Relaxed point defects in LiMg2TlZn4S8 (P-42m)

Each is one defect in a periodic cell, named by the atoms that it adds and removes. Nearby atoms may have rearranged, and its site needn't be the most stable one. Unless it was free, the lattice is the bulk crystal's, which may come from another functional.

S in place of one Mg atom (Li4Mg7S33Tl4Zn16, charge +1, atomic moments summing to 0.7 μB), relaxed in r2SCAN+rVV10:
64
Lattice="10.9818 0 0 0 10.9818 0 0 0 11.1419" pbc="T T T"
Li 0.001 0.001 0.005
Li 5.491 5.493 0.031
Li 0.009 5.496 0.064
Li 5.489 10.974 0.064
S 1.353 1.367 1.407
S 9.617 9.631 1.407
S 6.787 1.339 1.526
S 4.194 4.214 1.546
S 9.645 4.197 1.526
S 1.324 6.813 1.548
S 6.769 6.79 1.546
S 4.171 9.66 1.547
Zn 2.842 0.173 2.681
Zn 0.157 2.871 2.666
Zn 10.811 8.142 2.681
Zn 8.113 10.827 2.667
Zn 5.495 2.774 2.837
Zn 2.756 5.501 2.848
Zn 8.209 5.49 2.837
Zn 5.482 8.228 2.848
S 9.713 1.271 3.884
S 1.225 9.76 3.946
S 4.119 1.395 4.149
S 9.589 6.865 4.149
S 1.382 4.121 4.156
S 6.9 4.084 4.17
S 4.064 6.919 4.174
S 6.864 9.602 4.156
S 10.951 0.035 5.071
Mg 5.488 0.007 5.595
Mg 2.735 2.739 5.633
Mg 8.298 2.687 5.593
Mg 5.484 5.499 5.583
Mg 10.977 5.496 5.594
Mg 8.245 8.249 5.634
Mg 2.671 8.313 5.616
S 6.904 1.35 7.024
S 4.134 4.121 7.041
S 9.634 4.08 7.024
S 1.359 6.886 7.031
S 6.863 6.85 7.041
S 4.098 9.625 7.032
S 1.451 1.414 7.167
S 9.571 9.534 7.166
Zn 5.53 2.746 8.323
Zn 2.757 5.508 8.323
Zn 8.237 5.454 8.322
Zn 5.476 8.226 8.323
Zn 0.023 2.746 8.384
Zn 0.004 8.214 8.409
Zn 2.77 10.98 8.41
Zn 8.237 10.961 8.384
S 4.202 6.781 9.648
S 4.263 1.3 9.66
S 9.684 1.3 9.665
S 1.307 4.244 9.66
S 6.788 4.195 9.656
S 9.684 6.721 9.66
S 1.316 9.668 9.69
S 6.74 9.677 9.66
Tl 8.241 2.743 11.115
Tl 2.843 2.825 11.054
Tl 8.159 8.141 11.053
Tl 2.766 8.218 11.13

S in place of one Mg atom (Li4Mg7S33Tl4Zn16, charge -1, atomic moments summing to 0.7 μB), loosely relaxed in r2SCAN+rVV10:
64
Lattice="10.9818 0 0 0 10.9818 0 0 0 11.1419" pbc="T T T"
Li 0.008 5.507 0.014
Li 5.528 10.938 0.045
Li 10.974 10.937 0.014
S 9.587 4.192 1.41
S 1.336 1.266 1.453
S 4.277 4.173 1.466
S 1.334 6.813 1.508
S 6.827 6.817 1.533
S 4.19 9.667 1.524
S 6.778 1.28 1.55
S 9.695 9.639 1.552
Zn 10.904 2.695 2.595
Zn 2.941 5.603 2.678
Zn 8.256 5.484 2.837
Zn 5.537 8.275 2.824
Zn 8.243 10.967 2.826
Zn 2.809 0.049 2.852
Zn 5.457 2.699 2.886
Zn 0.026 8.206 2.879
S 1.256 4.307 3.699
S 9.63 1.391 4.078
S 6.872 4.119 4.134
S 4.179 6.882 4.14
S 1.394 9.634 4.137
S 4.042 1.449 4.177
S 9.655 6.801 4.184
S 6.865 9.642 4.168
S 1.508 2.965 5.38
Mg 0.111 0.129 5.583
Mg 5.429 0.076 5.565
Mg 8.25 2.739 5.565
Mg 0.125 5.342 5.622
Mg 5.467 5.425 5.627
Mg 2.756 8.244 5.577
Mg 8.267 8.234 5.567
S 6.892 1.361 7.018
S 4.079 4.046 6.982
S 1.42 6.835 7.023
S 6.892 6.852 7.01
S 4.158 9.585 7.038
S 9.657 9.633 6.973
S 9.614 4.072 7.069
S 1.376 1.275 7.277
Zn 5.464 2.772 8.259
Zn 2.826 5.417 8.304
Zn 8.252 5.486 8.331
Zn 0.033 8.245 8.284
Zn 5.531 8.209 8.34
Zn 8.267 10.96 8.308
Zn 0.004 2.711 8.437
Zn 2.855 10.943 8.421
S 6.767 4.207 9.604
S 4.212 6.786 9.639
S 9.717 6.801 9.611
S 1.323 9.664 9.646
S 6.827 9.665 9.643
S 4.291 1.291 9.682
S 9.632 1.272 9.701
S 1.321 4.206 9.678
Tl 2.788 2.735 11.118
Tl 8.114 2.716 11.109
Li 5.542 5.528 11.139
Tl 2.759 8.238 11.123
Tl 8.279 8.223 11.136

S in place of one Zn atom (Li4Mg8S33Tl4Zn15, charge +4), loosely relaxed in r2SCAN+rVV10:
64
Lattice="10.9818 0 0 0 10.9818 0 0 0 11.1419" pbc="T T T"
Li 10.975 0.017 0.034
Li 5.501 5.514 0.032
Li 5.47 10.96 0.027
Li 0.004 5.461 0.061
S 6.772 1.321 1.509
S 4.195 4.174 1.521
S 1.271 6.809 1.484
S 6.811 6.833 1.468
S 4.146 9.667 1.469
S 9.709 9.677 1.471
S 1.196 1.553 1.732
S 9.784 3.895 1.74
Zn 2.912 5.727 2.584
Zn 8.128 10.823 2.611
S 0.001 2.73 2.821
Zn 5.496 2.75 2.82
Zn -0.001 8.251 2.782
Zn 5.504 8.27 2.782
Zn 8.014 5.732 3.032
Zn 2.924 10.775 3.02
S 9.741 1.475 4.017
S 1.188 3.974 4.015
S 4.15 1.367 4.121
S 6.826 4.134 4.129
S 4.132 6.878 4.115
S 9.617 6.896 4.111
S 1.35 9.592 4.13
S 6.878 9.642 4.115
Mg 2.778 2.64 5.614
Mg 8.193 2.851 5.616
Mg 5.463 5.507 5.617
Mg 10.848 5.539 5.647
Mg 2.747 8.229 5.589
Mg 8.222 8.251 5.587
Mg 5.511 10.977 5.612
Mg 0.094 10.931 5.66
S 6.921 1.374 7.011
S 4.06 4.115 7.003
S 1.357 6.849 6.992
S 6.87 6.866 7.033
S 4.126 9.594 7.028
S 9.619 9.597 7.01
S 1.384 1.375 7.064
S 9.594 4.105 7.069
Zn 0.007 2.747 8.33
Zn 5.491 2.752 8.257
Zn 2.73 5.529 8.308
Zn 8.227 5.52 8.35
Zn 5.502 8.232 8.345
Zn 10.977 8.218 8.349
Zn 2.754 10.934 8.334
Zn 8.248 10.926 8.312
S 9.745 1.244 9.611
S 4.228 1.272 9.617
S 1.244 4.243 9.63
S 6.752 4.207 9.64
S 4.202 6.755 9.63
S 6.784 9.708 9.648
S 9.709 6.744 9.666
S 1.28 9.703 9.651
Tl 8.017 2.464 10.841
Tl 2.968 2.996 10.851
Tl 2.731 8.21 11.049
Tl 8.269 8.252 11.052

S in place of one Zn atom (Li4Mg8S33Tl4Zn15, charge +2), loosely relaxed in r2SCAN+rVV10:
64
Lattice="10.9818 0 0 0 10.9818 0 0 0 11.1419" pbc="T T T"
Li 10.928 0.015 0.032
Li 0.036 5.488 0.024
Li 5.533 5.523 0.003
Li 5.451 10.966 0.006
S 6.764 1.28 1.494
S 9.728 4.012 1.549
S 4.229 4.217 1.502
S 1.313 6.816 1.472
S 6.842 6.775 1.5
S 4.142 9.691 1.49
S 9.666 9.658 1.477
S 1.161 1.595 1.643
Zn 2.837 5.629 2.736
Zn 8.151 10.848 2.747
Zn 5.51 2.746 2.789
S 10.962 2.805 2.8
Zn 5.502 8.234 2.773
Zn 10.98 8.231 2.764
Zn 8.2 5.531 2.905
Zn 2.844 10.86 2.978
S 4.139 1.386 4.116
S 6.852 4.109 4.122
S 1.547 4.303 4.143
S 4.16 6.903 4.123
S 9.633 6.863 4.106
S 1.337 9.598 4.122
S 6.816 9.575 4.131
S 9.432 1.189 4.15
Mg 8.189 2.729 5.592
Mg 2.782 2.75 5.586
Mg 0.006 5.54 5.605
Mg 5.49 5.497 5.587
Mg 2.751 8.247 5.576
Mg 8.224 8.216 5.564
Mg 10.958 10.939 5.606
Mg 5.49 10.977 5.599
S 1.37 1.377 6.981
S 4.121 4.123 7.044
S 9.614 4.099 6.981
S 1.378 6.903 7.042
S 6.875 6.85 7.036
S 4.108 9.611 7.04
S 9.596 9.561 7.038
S 6.855 1.36 7.061
Zn 0.003 2.741 8.279
Zn 5.485 2.744 8.338
Zn 2.755 5.535 8.307
Zn 8.263 5.48 8.309
Zn 5.499 8.233 8.328
Zn 8.224 10.923 8.319
Zn 2.711 10.972 8.312
Zn 10.976 8.236 8.378
S 4.157 1.291 9.649
S 9.728 1.258 9.585
S 1.255 4.231 9.592
S 6.805 4.193 9.648
S 4.205 6.783 9.64
S 9.699 6.74 9.655
S 1.275 9.726 9.671
S 6.777 9.68 9.66
Tl 8.113 2.525 10.958
Tl 2.891 2.982 10.959
Tl 2.739 8.237 11.071
Tl 8.251 8.217 11.082

S in place of one Zn atom (Li4Mg8S33Tl4Zn15, charge +3, atomic moments summing to 0.7 μB), loosely relaxed in r2SCAN+rVV10:
64
Lattice="10.9818 0 0 0 10.9818 0 0 0 11.1419" pbc="T T T"
Li 10.956 0.013 0.029
Li 0.023 5.476 0.034
Li 5.524 5.522 0.016
Li 5.455 10.96 0.018
S 6.767 1.299 1.503
S 4.202 4.205 1.495
S 1.285 6.82 1.466
S 6.833 6.798 1.491
S 4.139 9.684 1.49
S 9.68 9.677 1.473
S 1.227 1.565 1.655
S 9.799 3.933 1.669
Zn 2.804 5.618 2.686
Zn 8.162 10.865 2.715
S 0.035 2.759 2.78
Zn 5.491 2.758 2.786
Zn 5.486 8.239 2.779
Zn -0.001 8.251 2.763
Zn 8.103 5.64 3.002
Zn 2.864 10.846 2.994
S 9.5 1.26 4.141
S 4.146 1.39 4.118
S 6.828 4.117 4.128
S 1.427 4.201 4.087
S 4.117 6.868 4.107
S 9.634 6.891 4.114
S 1.336 9.603 4.124
S 6.842 9.601 4.119
Mg 2.786 2.716 5.601
Mg 8.181 2.783 5.609
Mg 5.469 5.51 5.598
Mg 10.931 5.543 5.622
Mg 2.749 8.245 5.569
Mg 8.218 8.233 5.577
Mg 0.013 10.928 5.637
Mg 5.496 10.976 5.596
S 1.376 1.378 7.005
S 6.881 1.357 7.042
S 4.098 4.127 7.036
S 9.608 4.104 7.013
S 1.375 6.883 7.016
S 6.866 6.859 7.033
S 4.12 9.599 7.027
S 9.6 9.567 7.039
Zn 0.011 2.746 8.293
Zn 5.497 2.753 8.301
Zn 2.748 5.545 8.313
Zn 8.251 5.503 8.317
Zn 5.501 8.236 8.338
Zn 8.232 10.917 8.324
Zn 2.73 10.953 8.305
Zn 10.98 8.224 8.367
S 4.195 1.273 9.619
S 9.745 1.25 9.591
S 1.253 4.239 9.603
S 6.794 4.202 9.646
S 4.207 6.777 9.642
S 9.702 6.742 9.66
S 1.285 9.712 9.655
S 6.779 9.689 9.663
Tl 8.061 2.47 10.898
Tl 2.943 2.995 10.886
Tl 2.744 8.229 11.071
Tl 8.259 8.234 11.079

S in place of one Zn atom (Li4Mg8S33Tl4Zn15, charge +1, atomic moments summing to 0.7 μB), loosely relaxed in r2SCAN+rVV10:
64
Lattice="10.9818 0 0 0 10.9818 0 0 0 11.1419" pbc="T T T"
Li 10.884 0.003 0.01
Li 5.497 5.508 0.024
Li 5.462 10.958 0.015
S 9.633 4.104 1.291
S 6.769 1.255 1.52
S 1.17 1.536 1.46
S 4.198 4.21 1.525
S 1.316 6.77 1.519
S 6.824 6.791 1.489
S 4.138 9.686 1.487
S 9.665 9.666 1.517
S 0.064 2.987 2.45
Zn 5.501 2.741 2.784
Zn 8.21 5.506 2.841
Zn 2.803 5.556 2.85
Zn 10.978 8.215 2.778
Zn 5.511 8.251 2.78
Zn 8.222 10.931 2.843
Zn 2.824 10.867 2.957
S 4.124 1.374 4.116
S 6.87 4.102 4.103
S 9.633 6.819 4.099
S 4.175 6.92 4.126
S 1.336 9.599 4.127
S 6.837 9.581 4.131
S 9.495 1.245 4.222
S 1.588 4.282 4.316
Mg 8.236 8.201 5.548
Mg 2.789 2.717 5.641
Mg 8.216 2.727 5.591
Mg 0.018 5.52 5.635
Mg 5.5 5.491 5.563
Mg 2.751 8.241 5.576
Mg 5.493 10.968 5.586
Mg 10.957 10.96 5.613
S 1.377 1.348 7.04
S 6.837 1.368 7.049
S 4.15 4.126 7.046
S 9.596 4.114 7.025
S 6.872 6.851 7.029
S 9.599 9.547 7.031
S 4.11 9.609 7.042
S 1.376 6.923 7.063
Zn 5.479 2.743 8.342
Zn 10.977 2.743 8.302
Zn 2.764 5.525 8.299
Zn 8.239 5.485 8.337
Zn 5.499 8.229 8.328
Zn 8.213 10.922 8.287
Zn 10.978 8.253 8.387
Zn 2.729 10.955 8.355
S 9.683 1.252 9.57
S 1.291 4.222 9.583
S 6.766 4.197 9.649
S 4.205 6.785 9.643
S 4.182 1.286 9.658
S 9.68 6.775 9.651
S 1.282 9.712 9.705
S 6.776 9.68 9.651
Tl 8.07 2.53 10.967
Tl 2.852 2.908 11.015
Li 0.064 5.533 11.102
Tl 2.727 8.193 11.115
Tl 8.251 8.247 11.113

S in place of one Tl atom (Li4Mg8S33Tl3Zn16, charge +3), relaxed in r2SCAN+rVV10:
64
Lattice="10.9818 0 0 0 10.9818 0 0 0 11.1419" pbc="T T T"
Li 0.016 0.024 0.014
Li 5.474 0.016 -0.001
S 2.74 2.754 0.004
Li 0.006 5.485 0.013
Li 5.469 5.476 0.013
Tl 8.248 8.226 0
S 1.572 1.59 1.226
S 3.911 3.927 1.234
S 6.819 1.262 1.448
S 4.229 9.65 1.444
S 9.641 4.238 1.456
S 1.255 6.829 1.459
S 6.777 6.785 1.495
S 9.689 9.697 1.497
Zn 8.225 5.527 2.797
Zn 5.525 8.238 2.793
Zn 10.946 8.244 2.797
Zn 8.231 10.947 2.792
Zn 5.618 2.559 2.858
Zn 10.848 2.939 2.862
Zn 2.561 5.608 2.852
Zn 2.938 10.837 2.867
S 4.115 1.372 4.121
S 9.633 1.392 4.055
S 1.366 4.122 4.129
S 6.83 4.101 4.062
S 4.096 6.836 4.052
S 9.618 6.853 4.127
S 1.388 9.638 4.066
S 6.841 9.631 4.132
Mg 10.977 0.004 5.526
Mg 5.487 5.497 5.524
Mg 5.488 0.004 5.613
Mg 2.742 2.748 5.558
Mg 8.231 2.747 5.559
Mg 10.974 5.5 5.608
Mg 2.743 8.233 5.561
Mg 8.231 8.243 5.558
S 1.384 1.374 7.009
S 4.118 4.107 7.007
S 6.855 6.851 6.998
S 9.622 9.618 7
S 6.846 1.39 7.079
S 9.627 4.099 7.07
S 1.393 6.842 7.076
S 4.101 9.625 7.076
Zn 10.837 2.544 8.245
Zn 5.641 2.944 8.262
Zn 8.237 5.528 8.337
Zn 2.948 5.629 8.252
Zn 5.539 8.237 8.338
Zn 10.946 8.235 8.338
Zn 2.548 10.829 8.258
Zn 8.236 10.935 8.34
S 9.699 6.774 9.636
S 6.783 9.69 9.648
S 9.661 1.249 9.678
S 6.818 4.244 9.692
S 4.243 6.815 9.679
S 1.247 9.656 9.692
S 3.908 1.591 9.941
S 1.574 3.925 9.944
Tl 8.245 2.746 11.13
Tl 2.744 8.223 11.13

S in place of one Tl atom (Li4Mg8S33Tl3Zn16, charge +1), loosely relaxed in r2SCAN+rVV10:
64
Lattice="10.9818 0 0 0 10.9818 0 0 0 11.1419" pbc="T T T"
Li 5.449 0.048 0.032
Li 10.963 0.009 0.004
Tl 8.27 2.727 0.005
Li 5.481 5.51 0.019
Tl 2.76 8.193 0.007
Tl 8.238 8.237 0.02
S 1.406 1.309 1.417
S 6.82 1.29 1.491
S 4.226 4.12 1.475
S 9.699 4.188 1.484
S 1.314 6.763 1.496
S 6.8 6.79 1.518
S 4.209 9.646 1.479
S 9.691 9.68 1.513
Zn 5.536 2.714 2.802
Zn 0.037 2.752 2.76
Zn 2.769 5.453 2.777
Zn 8.255 5.478 2.797
Zn 0.021 8.219 2.789
Zn 5.512 8.235 2.818
Zn 2.806 10.945 2.786
Zn 8.24 10.964 2.809
S 4.138 1.356 4.104
S 9.631 1.383 4.083
S 1.384 4.108 4.104
S 6.876 4.111 4.117
S 4.113 6.861 4.105
S 9.621 6.86 4.109
S 1.389 9.616 4.093
S 6.854 9.625 4.146
Mg 2.757 2.728 5.531
Mg 5.503 5.503 5.543
Mg 10.968 10.966 5.531
Mg 5.477 0.009 5.6
Mg 8.231 2.723 5.573
Mg 0.005 5.482 5.554
Mg 8.241 8.229 5.56
Mg 2.756 8.253 5.576
S 1.361 1.374 6.986
S 4.11 4.12 6.991
S 9.599 4.12 7.019
S 1.367 6.868 7.021
S 6.856 6.872 7.019
S 9.599 9.618 7.014
S 6.817 1.389 7.092
S 4.095 9.655 7.096
Zn 10.938 2.707 8.289
Zn 5.56 2.92 8.303
Zn 2.769 5.515 8.297
Zn 8.24 5.514 8.33
Zn 10.953 8.23 8.326
Zn 2.562 10.909 8.305
Zn 5.505 8.241 8.355
Zn 8.224 10.958 8.354
S 9.679 1.287 9.626
S 1.358 4.101 9.582
S 4.195 6.78 9.627
S 9.679 6.791 9.642
S 6.817 4.229 9.688
S 1.26 9.644 9.688
S 6.764 9.702 9.67
S 3.868 1.591 9.878
S 2.682 2.784 11.087
Li 0.033 5.462 11.113

S in place of one Tl atom (Li4Mg8S33Tl3Zn16, charge +2, atomic moments summing to 0.7 μB), loosely relaxed in r2SCAN+rVV10:
64
Lattice="10.9818 0 0 0 10.9818 0 0 0 11.1419" pbc="T T T"
Li 5.463 0.063 0.009
Tl 8.231 2.716 0.007
Li 0.039 5.476 0.02
Li 5.514 5.52 0.007
Tl 2.733 8.196 0.002
Tl 8.241 8.227 0.014
S 1.494 1.53 1.167
S 4.222 9.652 1.439
S 6.778 1.32 1.507
S 9.637 4.238 1.455
S 1.304 6.786 1.515
S 6.791 6.81 1.531
S 9.679 9.691 1.51
S 4.303 4.311 1.628
Zn 8.217 -0.001 2.787
Zn 5.547 2.767 2.845
Zn 10.949 2.908 2.771
Zn 2.752 5.544 2.849
Zn 8.238 5.522 2.83
Zn 10.975 8.233 2.79
Zn 5.51 8.261 2.825
Zn 2.901 10.919 2.797
S 9.668 1.401 4.012
S 1.397 9.655 4.043
S 4.124 1.385 4.096
S 1.381 4.133 4.112
S 9.632 6.868 4.134
S 6.857 9.643 4.141
S 6.899 4.134 4.162
S 4.119 6.916 4.151
Mg 2.715 2.714 5.535
Mg 10.951 10.962 5.496
Mg 5.458 0.002 5.584
Mg 8.283 2.714 5.56
Mg 5.493 5.516 5.564
Mg 10.976 5.477 5.586
Mg 8.219 8.229 5.562
Mg 2.709 8.269 5.595
S 1.341 1.338 6.977
S 6.86 1.355 7.044
S 4.1 4.082 6.991
S 6.862 6.86 7.038
S 9.612 9.598 6.999
S 9.636 4.086 7.073
S 1.376 6.82 7.073
S 4.087 9.643 7.089
Zn 5.658 2.923 8.198
Zn 10.884 2.571 8.293
Zn 2.863 5.53 8.292
Zn 8.24 5.496 8.344
Zn 5.496 8.23 8.347
Zn 10.929 8.2 8.336
Zn 2.547 10.869 8.3
Zn 8.217 10.906 8.343
S 9.63 1.234 9.66
S 6.801 4.206 9.674
S 4.203 6.777 9.657
S 9.682 6.759 9.658
S 1.23 9.616 9.68
S 6.759 9.677 9.666
S 3.818 1.458 9.788
S 1.425 3.875 9.768
S 2.665 2.677 10.97
Li 10.963 10.969 11.131

Li in place of one S atom (Li5Mg8S31Tl4Zn16, charge +1), loosely relaxed in r2SCAN+rVV10:
64
Lattice="10.9818 0 0 0 10.9818 0 0 0 11.1419" pbc="T T T"
Li 5.398 5.399 0.028
Tl 2.188 2.191 0.49
S 4.052 4.051 1.428
S 9.625 4.28 1.409
S 4.273 9.631 1.406
S 6.799 1.344 1.495
S 1.342 6.801 1.492
S 6.789 6.796 1.459
S 9.71 9.715 1.464
Li 0.268 0.273 2.567
Zn 5.478 2.847 2.728
Zn 2.841 5.471 2.726
Zn 0.004 8.183 2.733
Zn 8.172 10.974 2.735
Zn 8.209 5.544 2.785
Zn 5.541 8.218 2.785
Zn 3.195 10.69 3.035
Zn 10.659 3.212 3.059
S 4.168 1.408 4.127
S 9.675 1.383 4.057
S 6.888 4.137 4.099
S 1.398 4.164 4.13
S 4.131 6.889 4.09
S 9.633 6.884 4.095
S 6.874 9.635 4.107
S 1.382 9.688 4.059
Mg 5.541 0.034 5.611
Mg 2.744 2.748 5.595
Mg 8.21 2.767 5.596
Mg 5.501 5.509 5.56
Mg 0.029 5.552 5.604
Mg 2.772 8.222 5.591
Mg 8.248 8.249 5.552
Mg 0.035 0.043 5.676
S 4.133 4.128 6.993
S 9.637 4.127 6.986
S 1.428 6.858 7.049
S 6.891 6.882 7.002
S 4.132 9.633 6.997
S 9.616 9.614 7.013
S 1.405 1.398 7.053
S 6.857 1.423 7.057
Zn 8.239 0.031 8.31
Zn 8.256 5.486 8.301
Zn 0.037 8.238 8.307
Zn 5.505 8.256 8.303
Zn 2.857 0.074 8.377
Zn 5.393 2.751 8.419
Zn 0.08 2.852 8.364
Zn 2.753 5.387 8.413
S 9.68 1.364 9.585
S 6.786 4.238 9.617
S 4.248 6.777 9.601
S 9.724 6.79 9.606
S 1.369 9.667 9.592
S 6.799 9.721 9.623
S 4.104 1.388 9.745
S 1.383 4.106 9.739
Li 10.86 10.852 10.865
Tl 8.183 8.165 11.013
Li 5.491 0.094 11.082
Tl 8.178 2.746 11.06
Li 0.088 5.497 11.081
Tl 2.765 8.159 11.057

Li in place of one S atom (Li5Mg8S31Tl4Zn16, charge +3), loosely relaxed in r2SCAN+rVV10:
64
Lattice="10.9818 0 0 0 10.9818 0 0 0 11.1419" pbc="T T T"
Li 5.541 0.03 0.002
Li 0.03 5.544 0.008
Li 5.51 5.515 0.031
S 9.626 4.269 1.419
S 4.254 9.64 1.414
S 6.802 1.331 1.48
S 4.16 4.176 1.52
S 1.319 6.82 1.483
S 6.804 6.817 1.491
S 9.655 9.664 1.502
Li 0.145 0.132 2.636
Zn 5.546 2.755 2.78
Zn 8.214 5.543 2.797
Zn 2.736 5.551 2.78
Zn 5.537 8.234 2.792
Zn 10.951 8.153 2.77
Zn 8.14 10.956 2.761
Zn 10.595 3.227 3.117
Zn 3.22 10.603 3.117
S 4.148 1.402 4.114
S 9.665 1.366 4.065
S 6.878 4.134 4.094
S 1.393 4.153 4.117
S 4.127 6.886 4.082
S 9.613 6.866 4.121
S 6.856 9.627 4.126
S 1.363 9.675 4.078
Mg 5.538 0.034 5.603
Mg 2.754 2.76 5.581
Mg 8.235 2.786 5.566
Mg 0.02 5.548 5.6
Mg 5.509 5.521 5.55
Mg 2.783 8.238 5.567
Mg 8.248 8.259 5.574
Mg 0.032 0.048 5.7
S 6.934 1.388 7.001
S 4.139 4.132 6.994
S 9.631 4.134 6.996
S 1.396 6.922 6.999
S 6.885 6.879 7.008
S 4.142 9.623 6.994
S 9.626 9.622 7.038
S 1.423 1.418 7.063
Zn 5.578 2.783 8.245
Zn 2.789 5.565 8.247
Zn 2.792 0.004 8.303
Zn 8.271 0.03 8.334
Zn 0.023 2.796 8.305
Zn 8.254 5.511 8.3
Zn 0.043 8.265 8.328
Zn 5.525 8.253 8.302
S 4.291 1.286 9.578
S 9.702 1.382 9.618
S 6.778 4.24 9.619
S 1.304 4.287 9.597
S 4.249 6.773 9.606
S 9.736 6.791 9.607
S 1.384 9.691 9.628
S 6.805 9.722 9.623
Tl 3.103 3.076 10.732
Li 10.6 10.601 10.747
Tl 8.161 8.135 11.01
Tl 8.181 2.759 11.075
Tl 2.777 8.16 11.074

Li in place of one S atom (Li5Mg8S31Tl4Zn16, charge +2, atomic moments summing to 0.6 μB), relaxed in r2SCAN+rVV10:
64
Lattice="10.9818 0 0 0 10.9818 0 0 0 11.1419" pbc="T T T"
Tl 2.56 2.551 0.089
S 9.638 4.284 1.41
S 4.276 9.644 1.402
S 6.798 1.357 1.484
S 4.133 4.137 1.485
S 1.347 6.806 1.482
S 6.78 6.791 1.464
S 9.668 9.677 1.471
Li 0.168 0.168 2.591
Zn 10.972 8.163 2.731
Zn 8.151 10.971 2.729
Zn 5.52 2.824 2.768
Zn 2.811 5.517 2.764
Zn 8.219 5.553 2.783
Zn 5.549 8.232 2.784
Zn 10.626 3.237 3.098
Zn 3.228 10.643 3.08
S 9.674 1.378 4.048
S 4.164 1.414 4.117
S 6.9 4.149 4.1
S 1.405 4.167 4.121
S 4.141 6.905 4.09
S 9.631 6.884 4.1
S 6.875 9.639 4.109
S 1.375 9.688 4.052
Mg 5.552 0.048 5.599
Mg 2.757 2.763 5.586
Mg 8.228 2.776 5.576
Mg 5.527 5.537 5.553
Mg 0.037 5.563 5.595
Mg 2.774 8.237 5.571
Mg 8.262 8.269 5.557
Mg 0.047 0.059 5.675
S 6.895 1.421 7.033
S 4.153 4.145 6.973
S 9.64 4.141 6.968
S 1.425 6.893 7.027
S 6.906 6.9 7.004
S 4.147 9.633 6.969
S 9.637 9.633 7.016
S 1.421 1.417 7.052
Zn 2.847 0.044 8.316
Zn 8.27 0.049 8.311
Zn 0.058 2.847 8.317
Zn 5.483 2.799 8.338
Zn 2.801 5.473 8.328
Zn 8.279 5.511 8.288
Zn 0.058 8.268 8.31
Zn 5.526 8.281 8.29
S 4.227 1.33 9.63
S 9.705 1.395 9.594
S 1.341 4.228 9.636
S 6.805 4.258 9.604
S 4.267 6.796 9.586
S 9.743 6.808 9.599
S 1.4 9.694 9.603
S 6.819 9.736 9.615
Li 10.67 10.667 10.754
Tl 8.15 8.13 10.993
Li 5.527 0.07 11.106
Tl 8.182 2.764 11.063
Li 5.439 5.442 11.135
Li 0.065 5.53 11.105
Tl 2.782 8.16 11.061

Li in place of one Tl atom (Li5Mg8S32Tl3Zn16, charge -2), relaxed in r2SCAN+rVV10:
64
Lattice="10.9818 0 0 0 10.9818 0 0 0 11.1419" pbc="T T T"
Li 0.054 0.061 0.035
Li 2.731 2.759 0.006
Li 5.431 5.436 0.038
S 1.379 1.379 1.419
S 4.112 4.111 1.419
S 6.796 1.314 1.512
S 9.676 4.181 1.507
S 1.31 6.798 1.507
S 6.79 6.794 1.495
S 4.176 9.677 1.513
S 9.679 9.684 1.495
Zn 2.682 0.081 2.733
Zn 0.084 2.685 2.733
Zn 5.412 2.81 2.732
Zn 2.806 5.408 2.732
Zn 8.24 0.015 2.793
Zn 8.228 5.469 2.79
Zn 0.023 8.245 2.79
Zn 5.476 8.233 2.794
S 4.125 1.367 4.115
S 9.613 1.377 4.114
S 1.364 4.127 4.121
S 6.853 4.119 4.12
S 4.115 6.858 4.114
S 9.607 6.865 4.105
S 1.372 9.619 4.12
S 6.86 9.613 4.119
Mg 5.481 0.01 5.574
Mg 10.978 0.004 5.569
Mg 2.744 2.746 5.56
Mg 8.231 2.744 5.564
Mg 0.001 5.489 5.566
Mg 5.487 5.495 5.571
Mg 2.747 8.241 5.564
Mg 8.236 8.236 5.56
S 1.371 1.366 7.008
S 6.855 1.383 7.025
S 4.125 4.12 7.008
S 9.613 4.108 7.016
S 1.383 6.858 7.016
S 6.873 6.873 7.026
S 4.108 9.617 7.025
S 9.6 9.6 7.025
Zn 8.223 0.013 8.341
Zn 8.244 5.469 8.339
Zn 0.022 8.228 8.338
Zn 5.478 8.248 8.341
Zn 2.803 0.085 8.405
Zn 5.406 2.688 8.406
Zn 0.086 2.8 8.391
Zn 2.691 5.404 8.392
S 9.683 1.3 9.619
S 6.793 4.188 9.634
S 4.191 6.788 9.62
S 9.688 6.784 9.639
S 1.301 9.68 9.634
S 4.101 1.39 9.72
S 1.375 4.115 9.705
S 6.776 9.695 9.657
Li 5.411 0.075 11.126
Tl 8.243 2.737 11.128
Li 0.058 5.431 11.112
Tl 2.752 8.229 11.128
Tl 8.241 8.233 11.129
